Relaxed structures: P2/c ZnWO4(111) on F-43m InSb(110)

2 cells of ZnWO4(111) on 3 of InSb(110), with [10-1] along [001]; the film is strained by +4.9% and −4.1% in the plane and −0.6% along its normal. The learned potential PET-MAD placed the film on the substrate, for up to three pairs of terminations. DFT then relaxed up to 6 Å on each side of the interface, with the rest of the substrate held and the rest of the film rigid, and the same atoms of each slab alone.

The interface (30 In, 112 O, 30 Sb, 28 W and 28 Zn atoms), relaxed in r2SCAN+rVV10:
228
Lattice="0 6.5275 0 -13.847 0 0 0 0 57.6" pbc="T T F"
Sb -9.231 5.098 7.284
Sb -4.616 5.098 7.284
Sb 0 5.098 7.284
In -11.542 3.734 8.101
In -6.926 3.734 8.101
In -2.311 3.734 8.101
In -13.841 6.472 9.785
In -9.225 6.472 9.785
In -4.609 6.472 9.785
Sb -11.533 1.583 9.879
Sb -6.917 1.583 9.879
Sb -2.302 1.583 9.879
In -11.539 3.264 12.153
In -6.923 3.264 12.153
In -2.308 3.264 12.153
Sb -9.231 4.896 12.153
Sb -4.616 4.896 12.153
Sb 0 4.896 12.153
In -9.231 0 14.461
In -4.616 0 14.461
In 0 0 14.461
Sb -11.539 1.632 14.461
Sb -6.923 1.632 14.461
Sb -2.308 1.632 14.461
In -11.539 3.264 16.769
In -6.923 3.264 16.769
In -2.308 3.264 16.769
Sb -9.231 4.896 16.769
Sb -4.616 4.896 16.769
Sb 0 4.896 16.769
In -9.231 0 19.077
In -4.616 0 19.077
In 0 0 19.077
Sb -11.539 1.632 19.077
Sb -6.923 1.632 19.077
Sb -2.308 1.632 19.077
In -11.539 3.264 21.384
In -6.923 3.264 21.384
In -2.308 3.264 21.384
Sb -9.231 4.896 21.384
Sb -4.616 4.896 21.384
Sb 0 4.896 21.384
In -9.231 0 23.692
In -4.616 0 23.692
In 0 0 23.692
Sb -11.539 1.632 23.692
Sb -6.923 1.632 23.692
Sb -2.308 1.632 23.692
Sb -4.617 4.67 25.815
In -11.48 3.312 25.956
In -2.215 3.267 25.994
Sb -13.78 4.923 25.983
Sb -9.193 4.901 26.035
In -6.953 3.117 26.188
In -4.544 0.161 27.653
In -13.688 0.46 27.876
In -9.387 0.437 27.987
Sb -2.306 1.695 28.292
Sb -6.852 1.418 28.528
Sb -11.531 2.139 28.49
O -6.322 3.96 29.904
O -13.54 6.47 29.972
O -9.613 0.484 30.527
O -2.753 4.046 30.72
O -4.431 1.777 30.769
O -11.368 4.892 30.772
O -8.983 3.73 31.077
Zn -6.223 0.723 31.226
W -2.821 2.314 31.21
O -2.076 0.487 31.291
O -0.483 2.367 31.297
Zn -13.004 3.814 31.419
W -9.781 5.401 31.36
W -13.83 0.553 31.597
Zn -10.148 2.141 31.582
W -6.761 4.013 31.564
O -7.545 5.735 31.554
Zn -3.311 5.562 31.803
O -7.09 2.2 32.082
O -12.143 0.833 32.19
O -0.22 5.241 32.182
O -5.146 4.238 32.309
O -4.81 0.166 32.766
O -11.653 3.309 32.823
O -2.921 2.482 33.013
O -9.98 5.698 33.101
O -9.454 1.786 33.434
O -0.689 0.606 33.605
O -2.604 5.049 33.594
O -7.668 3.966 33.655
Zn -11.313 0.428 34.087
O -7.2 0.37 34.13
W -7.827 2.164 34.101
Zn -4.319 3.683 34.112
W -0.92 5.307 34.117
O -0.294 3.544 34.162
O -5.683 2.237 34.449
W -5.061 0.46 34.534
Zn -1.651 2.086 34.543
O -12.586 5.439 34.457
W -11.945 3.694 34.573
Zn -8.52 5.48 34.591
O -5.295 5.16 35.043
O -12.214 1.862 35.06
O -3.411 0.719 35.153
O -10.308 3.943 35.189
O -9.935 0.042 35.678
O -3.012 3.289 35.688
O -8.09 2.336 35.874
O -1.166 5.599 35.874
O -0.821 1.658 36.4
O -7.744 4.922 36.4
O -5.832 0.464 36.496
O -12.756 3.728 36.496
Zn -2.518 0.284 37.014
W -13.005 1.89 36.985
Zn -9.441 3.548 37.014
W -6.081 5.154 36.985
O -12.367 0.154 37.067
O -5.444 3.418 37.067
Zn -6.79 1.942 37.42
O -10.787 2.067 37.369
Zn -13.713 5.206 37.42
O -3.864 5.331 37.369
W -10.151 0.332 37.45
W -3.227 3.596 37.45
O -3.477 1.757 37.94
O -10.401 5.021 37.94
O -8.489 0.564 38.035
O -1.565 3.828 38.035
O -8.142 3.15 38.56
O -1.219 6.414 38.56
O -13.218 2.212 38.754
O -6.295 5.476 38.754
O -5.949 1.534 39.279
O -12.872 4.798 39.279
O -10.961 0.34 39.376
O -4.037 3.604 39.376
O -3.649 0.03 39.946
Zn -7.646 0.16 39.893
W -4.286 1.766 39.864
O -10.572 3.294 39.946
Zn -0.723 3.424 39.893
W -11.21 5.03 39.864
O -2.069 1.943 40.248
O -8.992 5.207 40.248
W -1.432 0.208 40.329
Zn -11.918 1.818 40.3
W -8.356 3.472 40.329
Zn -4.995 5.082 40.3
O -8.606 1.633 40.82
O -1.682 4.897 40.82
O -13.617 0.44 40.914
O -6.693 3.704 40.914
O -13.271 3.026 41.439
O -6.347 6.29 41.439
O -4.5 2.088 41.633
O -11.423 5.352 41.633
O -11.077 1.41 42.158
O -4.154 4.674 42.158
O -2.242 0.217 42.255
O -9.166 3.48 42.255
W -9.415 1.643 42.743
W -2.491 4.906 42.743
Zn -12.775 0.037 42.772
O -1.854 3.17 42.825
Zn -5.851 3.3 42.772
O -8.777 6.434 42.825
O -7.197 1.819 43.127
O -0.274 5.083 43.127
W -6.561 0.084 43.208
Zn -3.2 1.694 43.179
W -13.484 3.348 43.208
Zn -10.123 4.958 43.179
O -13.734 1.51 43.699
O -6.811 4.773 43.699
O -4.898 0.317 43.793
O -11.822 3.58 43.793
O -4.552 2.903 44.318
O -11.475 6.166 44.318
O -9.628 1.964 44.512
O -2.704 5.228 44.512
O -2.321 1.273 44.997
O -9.244 4.537 44.997
O -7.348 0.096 45.135
O -0.425 3.359 45.135
W -0.684 1.524 45.618
Zn -11.033 3.058 45.627
W -7.607 4.788 45.618
Zn -4.11 6.322 45.627
O -6.975 3.025 45.768
O -0.052 6.288 45.768
Zn -8.275 1.524 46.121
O -12.37 1.63 46.083
W -4.808 3.095 46.089
Zn -1.351 4.787 46.121
O -5.447 4.893 46.083
W -11.731 6.359 46.089
O -4.969 1.312 46.558
O -11.893 4.576 46.558
O -10.075 0.217 46.674
O -3.152 3.481 46.674
O -9.598 2.815 47.128
O -2.675 6.079 47.128
O -1 1.914 47.361
O -7.923 5.178 47.361
O -7.476 1.074 48.016
O -0.553 4.337 48.016
O -5.489 3.13 48.109
O -12.413 6.394 48.109
Zn -2.545 3.093 48.514
Zn -9.468 6.357 48.514
Zn -13.401 1.409 48.642
Zn -6.478 4.672 48.642
W -5.843 1.348 48.757
O -12.091 2.833 48.815
W -12.767 4.611 48.757
O -5.167 6.097 48.815
W -9.719 3.073 48.884
W -2.796 6.337 48.884
O -3.632 1.498 49.113
O -10.555 4.762 49.113
O -1.215 0.38 49.419
O -8.138 3.643 49.419
O -9.868 1.428 49.584
O -2.945 4.691 49.584
O -6.234 1.647 50.379
O -13.158 4.911 50.379

The strained slab of P2/c ZnWO4(111) alone (112 O, 28 W and 28 Zn atoms), relaxed in r2SCAN+rVV10:
168
Lattice="0 6.5275 0 -13.847 0 0 0 0 33.6" pbc="T T F"
O -6.351 2.761 6.513
O -13.277 6.018 6.512
O -2.692 2.979 7.308
O -9.617 6.245 7.308
O -4.412 0.758 7.476
O -11.338 4.022 7.477
O -8.927 2.894 7.793
O -2.006 6.152 7.795
W -2.83 1.333 8.008
W -9.757 4.599 8.008
O -0.5 1.563 8.07
W -6.744 3.05 8.138
O -7.419 4.833 8.072
W -13.672 6.307 8.137
Zn -13.013 2.985 8.235
Zn -6.085 6.256 8.231
Zn -10.01 1.315 8.368
Zn -3.095 4.575 8.37
O -7.086 1.262 8.774
O -0.165 4.52 8.775
O -12.042 0.051 8.884
O -5.113 3.319 8.883
O -11.58 2.486 9.535
O -4.657 5.753 9.536
O -2.977 1.588 9.764
O -9.901 4.853 9.764
O -9.421 0.93 10.218
O -2.5 4.192 10.22
O -7.604 3.09 10.327
O -0.682 6.35 10.326
W -7.765 1.309 10.806
O -0.207 2.765 10.805
Zn -4.312 2.879 10.764
W -0.843 4.57 10.806
O -7.129 6.031 10.805
Zn -11.238 6.142 10.763
O -5.613 1.377 11.128
O -12.537 4.639 11.127
Zn -1.541 1.347 11.264
W -11.897 2.876 11.275
Zn -8.464 4.614 11.264
W -4.974 6.141 11.275
O -12.16 1.039 11.757
O -5.237 4.304 11.757
O -10.26 3.127 11.897
O -3.337 6.392 11.898
O -2.948 2.459 12.383
O -9.872 5.723 12.383
O -8.028 1.493 12.575
O -1.105 4.757 12.575
O -0.759 0.815 13.1
O -7.682 4.079 13.1
O -12.694 2.885 13.197
O -5.771 6.149 13.197
W -12.943 1.048 13.685
Zn -9.38 2.705 13.714
W -6.02 4.311 13.685
Zn -2.456 5.969 13.714
O -5.382 2.575 13.767
O -12.306 5.839 13.767
Zn -6.728 1.099 14.121
O -10.726 1.224 14.069
Zn -13.652 4.363 14.121
O -3.802 4.488 14.069
W -3.166 2.753 14.15
W -10.089 6.017 14.15
O -3.416 0.915 14.641
O -10.339 4.178 14.641
O -1.503 2.985 14.735
O -8.427 6.249 14.735
O -8.081 2.308 15.26
O -1.157 5.571 15.26
O -13.156 1.369 15.454
O -6.233 4.633 15.454
O -5.887 0.691 15.979
O -12.811 3.955 15.979
O -3.976 2.762 16.076
O -10.899 6.025 16.076
W -4.224 0.924 16.564
O -10.511 2.452 16.647
Zn -0.661 2.582 16.593
W -11.148 4.188 16.564
O -3.587 5.715 16.647
Zn -7.585 5.845 16.593
O -2.007 1.101 16.948
O -8.931 4.364 16.948
Zn -11.856 0.975 17
W -8.294 2.629 17.029
Zn -4.933 4.239 17
W -1.371 5.893 17.029
O -8.544 0.791 17.52
O -1.621 4.054 17.52
O -6.632 2.862 17.614
O -13.555 6.125 17.614
O -13.209 2.184 18.14
O -6.285 5.448 18.14
O -4.438 1.245 18.333
O -11.361 4.509 18.333
O -11.016 0.568 18.859
O -4.092 3.831 18.859
O -9.104 2.638 18.955
O -2.181 5.902 18.955
W -9.353 0.8 19.443
W -2.429 4.064 19.443
O -1.792 2.328 19.526
Zn -5.79 2.458 19.473
O -8.716 5.592 19.526
Zn -12.713 5.722 19.473
O -7.136 0.977 19.827
O -0.212 4.241 19.827
Zn -3.138 0.852 19.879
W -13.423 2.505 19.909
Zn -10.061 4.115 19.879
W -6.499 5.769 19.909
O -13.673 0.667 20.399
O -6.749 3.931 20.399
O -11.76 2.738 20.493
O -4.837 6.002 20.493
O -4.49 2.06 21.019
O -11.414 5.324 21.019
O -9.566 1.122 21.212
O -2.643 4.385 21.212
O -2.259 0.43 21.698
O -9.183 3.694 21.698
O -0.363 2.517 21.835
O -7.286 5.78 21.835
W -0.622 0.681 22.319
Zn -10.972 2.216 22.327
W -7.546 3.945 22.319
Zn -4.048 5.479 22.327
O -6.913 2.182 22.468
O -13.837 5.446 22.468
Zn -8.213 0.681 22.821
O -12.309 0.787 22.783
W -4.746 2.253 22.79
Zn -1.29 3.945 22.821
O -5.385 4.051 22.783
W -11.67 5.516 22.79
O -4.907 0.47 23.259
O -11.831 3.733 23.259
O -3.09 2.638 23.374
O -10.014 5.902 23.374
O -9.537 1.972 23.828
O -2.613 5.236 23.828
O -0.938 1.072 24.061
O -7.862 4.336 24.061
O -7.415 0.231 24.717
O -0.491 3.495 24.717
O -5.428 2.288 24.81
O -12.351 5.552 24.81
Zn -2.483 2.251 25.214
Zn -9.407 5.514 25.214
Zn -13.34 0.566 25.343
Zn -6.416 3.83 25.343
W -5.782 0.505 25.457
O -12.029 1.99 25.516
W -12.705 3.769 25.457
O -5.106 5.254 25.516
W -9.657 2.231 25.584
W -2.734 5.495 25.584
O -3.57 0.656 25.814
O -10.494 3.919 25.814
O -8.077 2.801 26.12
O -1.153 6.065 26.12
O -9.807 0.585 26.284
O -2.883 3.849 26.284
O -6.173 0.805 27.079
O -13.096 4.068 27.079
